Relaxed surfaces of CdBiAu2 (P4/mmm)

Miller indices refer to the conventional cell with roughly a = 3.4 Å, c = 7.5 Å. A slab's termination, or an adsorbate's site, needn't be the most stable one. Unless it was free, the lattice is the bulk crystal's, which may come from another functional.

A (001) slab with Bi beyond the crystal's formula (Au4Bi3Cd2), relaxed in r2SCAN:
9
Lattice="3.492 0 0 0 3.492 0 0 0 28.6099" pbc="T T F"
Bi 0 0 7.443
Au 1.746 1.746 9.216
Cd 0 0 10.798
Au 1.746 1.746 12.237
Bi 0 0 14.305
Au 1.746 1.746 16.373
Cd 0 0 17.812
Au 1.746 1.746 19.394
Bi 0 0 21.167

A (001) slab with Bi3 beyond the crystal's formula (Au2Bi4Cd), relaxed in r2SCAN:
7
Lattice="3.492 0 0 0 3.492 0 0 0 25.5902" pbc="T T F"
Bi 0 1.747 6.569
Bi 0 0.029 9.291
Au 1.746 1.727 11.279
Cd 0 3.469 12.795
Au 1.746 1.727 14.311
Bi 0 0.029 16.299
Bi 0 1.747 19.021
